Relaxed structures from a DFT study of tBuNH2 adsorbed on fluorinated monoclinic HfO2(-111), with 18.3 F per nm²

They can include metastable forms and reference structures, such as a clean host or a free molecule. Learned potentials proposed many of the starting structures, and made any amorphous part.

A slab (C4F48H11Hf36NO48), relaxed in r2SCAN+rVV10 with the first 48 atoms held:
148
Lattice="11.8704 0 0 -4.9449 11.0328 0 0 0 32" pbc="T T F"
F 9.338 1.95 5.002
F 3.736 5.632 5
F -1.868 9.308 5
F 0.893 5.012 5.549
F 6.496 1.331 5.55
F 7.156 8.689 5.55
F 2.478 2.905 5.79
F 8.741 6.584 5.793
F 3.136 10.257 5.793
F -0.059 2.375 5.91
F 6.208 6.051 5.912
F 0.603 9.726 5.913
F 7.902 3.656 6.112
F 2.297 7.333 6.113
F -3.308 11.009 6.113
F 10.588 0.273 6.436
F 4.982 3.952 6.436
F -0.624 7.63 6.437
O 4.238 0.622 6.831
Hf 9.644 2.478 6.787
O -1.368 4.301 6.831
Hf 4.039 6.155 6.787
O 4.898 7.978 6.832
Hf -1.566 9.832 6.787
Hf 6.326 0.195 7.047
Hf 0.721 3.875 7.045
Hf 6.986 7.552 7.046
Hf 3.796 2.488 7.232
Hf -1.809 6.166 7.234
Hf 4.457 9.844 7.234
F 8.348 0.873 7.5
F 2.743 4.551 7.499
F -2.862 8.229 7.502
Hf 0.484 0.349 7.714
Hf 6.749 4.027 7.713
Hf 1.143 7.705 7.713
F 1.806 2.053 7.871
O 5.873 2.157 7.941
F 8.072 5.729 7.873
O 0.267 5.835 7.941
F 2.467 9.407 7.875
O 6.533 9.512 7.942
O -0.677 2.062 8.205
O 5.588 5.74 8.205
O -0.017 9.419 8.206
O 8.494 3.226 8.455
O 2.889 6.904 8.455
O -2.716 10.583 8.455
O 3.809 2.873 9.176
O -1.807 6.588 9.175
O 4.463 10.238 9.202
O 6.626 0.193 9.535
O 0.997 3.877 9.474
O 7.24 7.59 9.508
O 0.207 0.248 9.824
O 6.475 3.909 9.813
O 0.861 7.589 9.807
Hf 5.521 1.956 10.085
Hf -0.135 5.662 10.113
O -1.393 4.092 10.242
Hf 6.135 9.343 10.16
O 4.231 0.408 10.305
Hf -0.299 2.31 10.281
Hf 5.959 5.987 10.288
O 4.854 7.766 10.328
Hf 0.373 9.646 10.303
O 9.622 1.692 10.417
Hf 8.544 3.481 10.51
O 3.989 5.332 10.476
Hf 2.913 7.119 10.487
O -1.597 9.04 10.479
Hf -2.68 10.815 10.508
Hf 2.732 3.78 10.695
Hf -2.862 7.492 10.726
Hf 8.397 0.119 10.782
O 7.985 5.555 10.934
O 1.764 1.849 10.991
O 2.42 9.134 11.004
O 7.259 1.916 11.381
O 1.59 5.549 11.362
O -3.968 9.286 11.381
O 4.476 2.881 11.639
O -1.167 6.558 11.672
O 5.074 10.227 11.755
O 5.901 6.084 12.337
O -0.227 2.591 12.361
O 0.315 9.688 12.361
O 2.67 0.059 12.579
O 9.027 3.954 12.559
O 3.214 7.207 12.603
O 8.58 7.283 12.844
O 2.832 10.843 12.826
O 2.43 3.607 12.856
F 0.098 0.12 13.045
F 6.502 3.655 13.022
Hf 7.716 5.452 13.037
O 9.38 1.588 13.053
Hf 1.506 1.726 13.087
Hf 2.094 8.973 13.087
F 5.45 1.083 13.21
F 0.744 7.273 13.301
F 6.179 8.38 13.254
F -0.197 4.945 13.549
Hf 7.455 1.74 13.61
Hf 4.491 3.248 13.569
Hf 2.018 5.544 13.616
Hf -1.323 6.92 13.695
Hf -3.816 9.238 13.779
Hf 4.957 10.83 13.763
Hf 10.42 3.163 13.973
O -1.721 8.839 13.974
Hf -0.805 10.587 14.005
O 4.037 5.083 14.074
Hf 4.842 6.961 14.072
F 3.95 9.07 14.235
F 3.297 1.81 14.368
F 9.313 5.481 14.49
F 0.677 2.582 14.677
F 6.58 5.784 14.692
F 1.053 9.614 14.699
F 8.432 3.074 14.848
F -3.047 10.833 14.837
F 2.712 7.087 14.878
F 10.591 1.344 15.038
F 5.852 2.574 14.983
F 6.37 9.976 14.984
F 8.192 0.484 15.069
F 1.626 4.823 15.333
F 8.033 8.044 15.262
F -0.516 6.777 15.456
F 4.375 0.053 15.823
F 5.137 7.444 15.873
H -0.696 4.899 16.035
N -1.02 3.933 16.143
H -0.156 3.426 16.333
H 8.14 4.52 16.649
H 8.927 2.11 17.017
H 9.191 5.866 17.121
C 10.076 3.907 17.45
C 8.881 4.85 17.374
C 9.646 2.478 17.746
H 10.504 1.802 17.755
H -0.478 5.41 18.306
H 8.399 4.883 18.352
C -0.827 4.399 18.529
H 0.042 3.742 18.606
H 9.179 2.441 18.732
H -1.325 4.416 19.499

A slab (C4F48H11Hf36NO48), relaxed in r2SCAN+rVV10 with the first 48 atoms held:
148
Lattice="11.8704 0 0 -4.9449 11.0328 0 0 0 32" pbc="T T F"
F 9.338 1.95 5.002
F 3.736 5.632 5
F -1.868 9.308 5
F 0.893 5.012 5.549
F 6.496 1.331 5.55
F 7.156 8.689 5.55
F 2.478 2.905 5.79
F 8.741 6.584 5.793
F 3.136 10.257 5.793
F -0.059 2.375 5.91
F 6.208 6.051 5.912
F 0.603 9.726 5.913
F 7.902 3.656 6.112
F 2.297 7.333 6.113
F -3.308 11.009 6.113
F 10.588 0.273 6.436
F 4.982 3.952 6.436
F -0.624 7.63 6.437
O 4.238 0.622 6.831
Hf 9.644 2.478 6.787
O -1.368 4.301 6.831
Hf 4.039 6.155 6.787
O 4.898 7.978 6.832
Hf -1.566 9.832 6.787
Hf 6.326 0.195 7.047
Hf 0.721 3.875 7.045
Hf 6.986 7.552 7.046
Hf 3.796 2.488 7.232
Hf -1.809 6.166 7.234
Hf 4.457 9.844 7.234
F 8.348 0.873 7.5
F 2.743 4.551 7.499
F -2.862 8.229 7.502
Hf 0.484 0.349 7.714
Hf 6.749 4.027 7.713
Hf 1.143 7.705 7.713
F 1.806 2.053 7.871
O 5.873 2.157 7.941
F 8.072 5.729 7.873
O 0.267 5.835 7.941
F 2.467 9.407 7.875
O 6.533 9.512 7.942
O -0.677 2.062 8.205
O 5.588 5.74 8.205
O -0.017 9.419 8.206
O 8.494 3.226 8.455
O 2.889 6.904 8.455
O -2.716 10.583 8.455
O 3.797 2.909 9.173
O -1.803 6.56 9.2
O 4.47 10.229 9.179
O 6.602 0.199 9.476
O 0.973 3.911 9.506
O 7.287 7.55 9.536
O 0.21 0.232 9.814
O 6.467 3.911 9.808
O 0.867 7.604 9.821
Hf 5.468 1.986 10.115
Hf 6.182 9.313 10.088
O 4.213 0.414 10.246
Hf -0.13 5.664 10.154
Hf -0.308 2.308 10.288
O -1.412 4.087 10.326
Hf 5.978 5.969 10.301
O 4.892 7.763 10.302
Hf 0.363 9.664 10.279
O -1.588 9.048 10.417
O 9.592 1.654 10.476
Hf 8.518 3.441 10.486
O 4.009 5.363 10.48
Hf 2.926 7.139 10.506
Hf -2.664 10.838 10.516
Hf 8.337 0.101 10.697
Hf 2.743 3.816 10.725
Hf -2.817 7.477 10.78
O 1.719 1.877 10.936
O 8.024 5.457 11.004
O 2.426 9.203 10.994
O 7.192 1.87 11.366
O 1.637 5.611 11.376
O -3.95 9.275 11.384
O 5.137 10.237 11.643
O 4.435 2.882 11.672
O -1.195 6.546 11.747
O -0.369 2.404 12.337
O 5.919 6.014 12.36
O 0.438 9.94 12.355
O 2.766 0.283 12.576
O 8.815 3.527 12.602
O 3.338 7.418 12.575
O 2.309 3.613 12.837
O 8.436 7.166 12.827
O 3.088 10.961 12.859
Hf 1.449 1.779 13.04
F 0.755 7.471 13.031
F -4.705 11.012 13.028
Hf 7.695 5.296 13.086
O -1.829 8.94 13.05
Hf 2.169 9.077 13.093
F -0.095 4.704 13.246
F 6.119 8.444 13.22
F 6.345 3.597 13.291
F 5.393 1.269 13.559
Hf 7.617 1.869 13.609
Hf -3.746 9.104 13.622
Hf 5.153 10.607 13.573
Hf 4.277 3.249 13.7
Hf -1.313 7.139 13.747
Hf 1.784 5.564 13.774
O 3.876 5.17 13.975
Hf 4.803 6.912 14.001
Hf -0.766 10.49 13.976
O 9.632 1.408 14.076
Hf -1.427 3.283 14.072
F -2.322 5.388 14.235
F 3.959 9.171 14.374
F 3.004 1.853 14.522
F 0.303 2.109 14.692
F 6.657 5.941 14.699
F 1.319 9.957 14.666
F 2.533 7.182 14.82
F 8.305 3.413 14.874
F -2.756 10.428 14.87
F 0.097 6.292 14.978
F -0.611 8.669 15.019
F 6.513 9.939 14.989
F -3.016 7.837 15.069
F 7.23 1.154 15.34
F 1.757 4.373 15.258
F 5.091 3.113 15.446
F 5.016 7.398 15.825
F -1.141 3.767 15.874
H 5.431 0.764 16.04
N 4.527 0.29 16.127
H 3.862 1.054 16.23
H 0.678 8.841 16.893
H -1.861 9.11 17.032
H 1.725 10.197 17.342
C -0.39 10.647 17.489
C 0.788 9.685 17.57
H -2.557 10.627 17.622
C -1.715 9.937 17.724
H 5.668 1.281 18.331
C 4.74 0.736 18.513
H 3.91 1.446 18.475
H 0.854 9.3 18.588
H -1.731 9.538 18.739
H 4.78 0.319 19.52

A slab (C4F48H11Hf36NO48), relaxed in r2SCAN+rVV10 with the first 48 atoms held:
148
Lattice="11.8704 0 0 -4.9449 11.0328 0 0 0 32" pbc="T T F"
F 9.338 1.95 5.002
F 3.736 5.632 5
F -1.868 9.308 5
F 0.893 5.012 5.549
F 6.496 1.331 5.55
F 7.156 8.689 5.55
F 2.478 2.905 5.79
F 8.741 6.584 5.793
F 3.136 10.257 5.793
F -0.059 2.375 5.91
F 6.208 6.051 5.912
F 0.603 9.726 5.913
F 7.902 3.656 6.112
F 2.297 7.333 6.113
F -3.308 11.009 6.113
F 10.588 0.273 6.436
F 4.982 3.952 6.436
F -0.624 7.63 6.437
O 4.238 0.622 6.831
Hf 9.644 2.478 6.787
O -1.368 4.301 6.831
Hf 4.039 6.155 6.787
O 4.898 7.978 6.832
Hf -1.566 9.832 6.787
Hf 6.326 0.195 7.047
Hf 0.721 3.875 7.045
Hf 6.986 7.552 7.046
Hf 3.796 2.488 7.232
Hf -1.809 6.166 7.234
Hf 4.457 9.844 7.234
F 8.348 0.873 7.5
F 2.743 4.551 7.499
F -2.862 8.229 7.502
Hf 0.484 0.349 7.714
Hf 6.749 4.027 7.713
Hf 1.143 7.705 7.713
F 1.806 2.053 7.871
O 5.873 2.157 7.941
F 8.072 5.729 7.873
O 0.267 5.835 7.941
F 2.467 9.407 7.875
O 6.533 9.512 7.942
O -0.677 2.062 8.205
O 5.588 5.74 8.205
O -0.017 9.419 8.206
O 8.494 3.226 8.455
O 2.889 6.904 8.455
O -2.716 10.583 8.455
O 3.815 2.907 9.173
O -1.794 6.598 9.162
O 4.471 10.268 9.194
O 6.619 0.211 9.521
O 0.996 3.874 9.47
O 7.254 7.565 9.494
O 0.21 0.255 9.822
O 6.483 3.924 9.816
O 0.872 7.614 9.815
Hf 5.495 1.98 10.115
Hf -0.099 5.646 10.079
Hf 6.144 9.347 10.144
O -1.402 4.099 10.247
O 4.205 0.426 10.263
Hf -0.287 2.317 10.291
Hf 5.975 5.991 10.278
O 4.87 7.772 10.295
Hf 0.38 9.684 10.303
O 9.632 1.686 10.545
Hf 8.538 3.472 10.492
O 4.027 5.358 10.503
Hf 2.918 7.133 10.5
O -1.565 9.045 10.547
Hf -2.678 10.826 10.512
Hf 2.76 3.806 10.722
Hf -2.859 7.492 10.702
Hf 8.386 0.107 10.775
O 1.766 1.855 10.98
O 8.028 5.524 10.984
O 2.437 9.194 11.002
O 1.625 5.566 11.312
O -3.95 9.271 11.338
O 7.253 1.907 11.38
O -1.185 6.521 11.617
O 4.457 2.884 11.661
O 5.088 10.202 11.727
O -0.255 2.618 12.337
O 5.992 6.185 12.339
O 0.447 10.015 12.346
O 2.619 0.044 12.625
O 8.883 3.699 12.6
O 3.24 7.276 12.572
O -3.23 7.294 12.83
O 2.364 3.644 12.859
F 0.781 7.453 12.883
F 0.158 0.1 12.95
O 3.041 10.968 12.955
Hf 1.482 1.787 13.055
Hf 7.753 5.44 13.075
Hf 2.141 9.088 13.065
F 6.426 3.709 13.169
F -0.107 4.935 13.301
F 6.272 8.543 13.348
F 5.499 1.347 13.447
Hf 7.641 1.929 13.601
Hf -1.18 6.973 13.552
Hf 4.381 3.32 13.671
Hf 1.916 5.648 13.71
Hf -3.592 9.279 13.721
O -1.499 8.867 13.841
Hf 5.183 10.646 13.792
O 9.677 1.508 13.917
Hf -1.386 3.358 14.04
O 3.969 5.218 13.986
Hf 4.876 6.982 13.969
F 4.002 8.988 14.087
Hf -0.711 10.719 14.065
F -2.361 5.491 14.348
F 3.184 1.802 14.379
F 0.343 2.155 14.685
F 6.637 5.909 14.686
F 1.07 9.567 14.699
F 8.378 3.39 14.899
F 2.593 7.2 14.858
F 0.135 6.597 14.998
F 6.736 10.163 15.006
F -2.729 10.665 14.972
F 1.765 4.512 15.227
F -3.604 8.079 15.216
F 7.206 1.101 15.265
F 5.293 3.15 15.344
F -1.009 3.946 15.795
F 5.098 7.54 15.791
F 4.565 0.158 15.864
H 3.336 10.708 15.925
N 4.321 10.456 16.021
H 4.335 9.444 16.16
H 10.964 1.545 16.595
H 9.257 2.032 16.79
C 10.073 1.445 17.213
H 6.804 10.324 17.303
C 4.74 11.022 17.372
H 7.625 0.422 17.917
H 5.661 9.138 17.945
C 5.907 10.201 17.908
H 10.313 1.874 18.187
C 3.532 10.885 18.297
H 3.234 9.839 18.399
H 6.133 10.531 18.922
H 8.723 0.231 19.29

A slab (C4F48H11Hf36NO48), relaxed in r2SCAN+rVV10 with the first 48 atoms held:
148
Lattice="11.8704 0 0 -4.9449 11.0328 0 0 0 32" pbc="T T F"
F 9.338 1.95 5.002
F 3.736 5.632 5
F -1.868 9.308 5
F 0.893 5.012 5.549
F 6.496 1.331 5.55
F 7.156 8.689 5.55
F 2.478 2.905 5.79
F 8.741 6.584 5.793
F 3.136 10.257 5.793
F -0.059 2.375 5.91
F 6.208 6.051 5.912
F 0.603 9.726 5.913
F 7.902 3.656 6.112
F 2.297 7.333 6.113
F -3.308 11.009 6.113
F 10.588 0.273 6.436
F 4.982 3.952 6.436
F -0.624 7.63 6.437
O 4.238 0.622 6.831
Hf 9.644 2.478 6.787
O -1.368 4.301 6.831
Hf 4.039 6.155 6.787
O 4.898 7.978 6.832
Hf -1.566 9.832 6.787
Hf 6.326 0.195 7.047
Hf 0.721 3.875 7.045
Hf 6.986 7.552 7.046
Hf 3.796 2.488 7.232
Hf -1.809 6.166 7.234
Hf 4.457 9.844 7.234
F 8.348 0.873 7.5
F 2.743 4.551 7.499
F -2.862 8.229 7.502
Hf 0.484 0.349 7.714
Hf 6.749 4.027 7.713
Hf 1.143 7.705 7.713
F 1.806 2.053 7.871
O 5.873 2.157 7.941
F 8.072 5.729 7.873
O 0.267 5.835 7.941
F 2.467 9.407 7.875
O 6.533 9.512 7.942
O -0.677 2.062 8.205
O 5.588 5.74 8.205
O -0.017 9.419 8.206
O 8.494 3.226 8.455
O 2.889 6.904 8.455
O -2.716 10.583 8.455
O 3.812 2.912 9.191
O -1.791 6.588 9.171
O 4.471 10.274 9.166
O 6.596 0.211 9.499
O 1.011 3.888 9.512
O 7.263 7.554 9.471
O 0.212 0.257 9.815
O 6.475 3.93 9.822
O 0.876 7.602 9.816
Hf 5.484 1.99 10.146
Hf -0.11 5.655 10.108
Hf 6.168 9.325 10.081
O 4.865 7.778 10.246
O 4.21 0.417 10.294
Hf -0.283 2.327 10.298
O -1.402 4.102 10.257
Hf 5.977 5.994 10.288
Hf 0.371 9.669 10.288
O 9.642 1.687 10.545
Hf 8.532 3.469 10.511
O 4.028 5.366 10.541
Hf 2.931 7.154 10.491
O -1.578 9.038 10.511
Hf -2.685 10.814 10.504
Hf 8.35 0.13 10.708
Hf -2.849 7.484 10.719
Hf 2.781 3.79 10.764
O 1.774 1.843 10.991
O 8.029 5.531 10.977
O 2.419 9.2 10.99
O 7.259 1.911 11.349
O -3.975 9.25 11.319
O 1.647 5.583 11.37
O -1.162 6.552 11.65
O 5.09 10.202 11.623
O 4.426 2.852 11.726
O -0.22 2.651 12.342
O 6.009 6.289 12.333
O 0.387 9.868 12.348
O 8.886 3.723 12.619
O 3.288 7.383 12.59
O -2.353 10.99 12.586
O 3.036 10.957 12.836
F 0.137 0.092 12.907
O 2.384 3.619 12.931
O -3.245 7.318 12.856
F 6.415 3.778 12.96
Hf 1.488 1.752 13.055
Hf 7.748 5.458 13.055
F 0.807 7.385 13.097
Hf 2.14 9.107 13.091
F 5.579 1.176 13.325
F 6.167 8.607 13.31
F -0.123 5.01 13.414
Hf 2.003 5.607 13.601
Hf -1.222 6.988 13.649
Hf 5.093 10.647 13.558
Hf 7.599 1.906 13.716
Hf -3.679 9.315 13.72
O 9.698 1.504 13.843
Hf 4.506 3.308 13.789
O 4.048 5.202 13.922
Hf 4.873 7.034 14.014
O -1.625 8.884 13.967
Hf -0.738 10.668 13.995
Hf -1.381 3.351 14.058
F 3.311 1.671 14.17
F -2.42 5.481 14.381
F 3.923 9.154 14.356
F 0.398 2.184 14.691
F 6.603 5.828 14.676
F 1.014 9.564 14.697
F 2.679 7.101 14.864
F -2.947 10.81 14.9
F 6.056 2.755 14.987
F 8.457 3.308 14.956
F 6.41 10.265 15.008
F 7.594 0.702 15.209
F 1.587 4.691 15.216
F 8.021 8.168 15.227
F -0.242 6.797 15.287
F 4.494 0.223 15.8
F 5.166 7.493 15.827
F -1.053 3.821 15.858
H 2.739 3.234 16.058
N 3.758 3.188 16.085
H 3.978 2.2 16.227
H 6.011 4.734 16.713
H 3.706 5.883 16.748
H 6.187 3.107 17.393
C 4.143 3.855 17.403
C 5.649 4.051 17.482
H 2.336 5.059 17.502
C 3.418 5.185 17.529
H 4.189 1.941 18.438
H 2.604 2.74 18.461
C 3.682 2.907 18.511
H 5.891 4.49 18.451
H 3.687 5.641 18.483
H 3.912 3.337 19.487

A slab (F48Hf36O48), relaxed in r2SCAN+rVV10 with the first 48 atoms held:
132
Lattice="11.8704 0 0 -4.9449 11.0328 0 0 0 28" pbc="T T F"
F 9.338 1.95 5.002
F 3.736 5.632 5
F -1.868 9.308 5
F 6.496 1.331 5.55
F 0.893 5.012 5.549
F 7.156 8.689 5.55
F 2.478 2.905 5.79
F 8.741 6.584 5.793
F 3.136 10.257 5.793
F -0.059 2.375 5.91
F 6.208 6.051 5.912
F 0.603 9.726 5.913
F 7.902 3.656 6.112
F 2.297 7.333 6.113
F -3.308 11.009 6.113
F 10.588 0.273 6.436
F 4.982 3.952 6.436
F -0.624 7.63 6.437
O 4.238 0.622 6.831
Hf 9.644 2.478 6.787
O -1.368 4.301 6.831
Hf 4.039 6.155 6.787
O 4.898 7.978 6.832
Hf -1.566 9.832 6.787
Hf 6.326 0.195 7.047
Hf 0.721 3.875 7.045
Hf 6.986 7.552 7.046
Hf 3.796 2.488 7.232
Hf -1.809 6.166 7.234
Hf 4.457 9.844 7.234
F 8.348 0.873 7.5
F 2.743 4.551 7.499
F -2.862 8.229 7.502
Hf 0.484 0.349 7.714
Hf 6.749 4.027 7.713
Hf 1.143 7.705 7.713
F 1.806 2.053 7.871
O 5.873 2.157 7.941
F 8.072 5.729 7.873
O 0.267 5.835 7.941
F 2.467 9.407 7.875
O 6.533 9.512 7.942
O -0.677 2.062 8.205
O 5.588 5.74 8.205
O -0.017 9.419 8.206
O 8.494 3.226 8.455
O 2.889 6.904 8.455
O -2.716 10.583 8.455
O 3.807 2.871 9.179
O -1.809 6.593 9.177
O 4.465 10.237 9.206
O 6.628 0.196 9.541
O 0.998 3.874 9.468
O 7.244 7.594 9.519
O 0.211 0.247 9.823
O 6.475 3.91 9.811
O 0.86 7.59 9.809
Hf 5.519 1.958 10.09
Hf -0.137 5.665 10.117
O -1.393 4.091 10.231
Hf 6.135 9.342 10.166
O 4.23 0.409 10.303
Hf -0.295 2.308 10.25
Hf 5.961 5.989 10.291
O 4.857 7.765 10.329
Hf 0.377 9.647 10.304
O 9.621 1.694 10.403
Hf 8.539 3.481 10.497
O 3.994 5.332 10.479
Hf 2.913 7.117 10.491
O -1.597 9.043 10.489
Hf -2.677 10.819 10.516
Hf 2.732 3.783 10.701
Hf -2.857 7.49 10.742
Hf 8.397 0.123 10.791
O 7.985 5.553 10.941
O 1.753 1.853 11.013
O 2.421 9.135 11.007
O 7.258 1.921 11.386
O 1.592 5.545 11.354
O -3.963 9.291 11.4
O 4.476 2.888 11.648
O -1.176 6.548 11.68
O 5.071 10.224 11.764
O -0.241 2.585 12.324
O 5.915 6.083 12.344
O 0.319 9.696 12.361
O 9.039 3.955 12.537
O 2.69 0.1 12.583
O 3.225 7.21 12.599
O 2.821 10.845 12.836
O 2.42 3.609 12.861
O 8.577 7.27 12.871
F 0.09 0.142 13.049
O 9.374 1.576 13.008
F 6.513 3.652 13.034
Hf 1.509 1.737 13.117
Hf 7.723 5.45 13.052
Hf 2.096 8.964 13.093
F 5.445 1.095 13.218
F 0.745 7.27 13.246
F 6.175 8.388 13.261
Hf 7.447 1.735 13.633
Hf 4.49 3.251 13.582
F -0.196 4.938 13.553
Hf 2.005 5.545 13.641
Hf -1.311 6.911 13.723
Hf 10.426 3.123 13.845
Hf -3.824 9.235 13.798
Hf 4.95 10.826 13.771
O -1.737 8.841 13.97
Hf -0.799 10.576 13.997
O 4.037 5.086 14.074
Hf 4.843 6.959 14.07
F 3.948 9.072 14.237
F 3.271 1.85 14.402
F 9.366 5.425 14.522
F 0.565 2.671 14.655
F 6.589 5.787 14.698
F 1.047 9.599 14.7
F -3.068 10.863 14.819
F 8.498 3.063 14.852
F 2.69 7.107 14.866
F 10.553 1.39 15.028
F 5.872 2.573 14.986
F 6.361 9.997 14.991
F 8.206 0.483 15.068
F 1.652 4.806 15.338
F 8.015 8.052 15.279
F -0.435 6.824 15.42
F 4.385 0.077 15.799
F 5.129 7.449 15.865
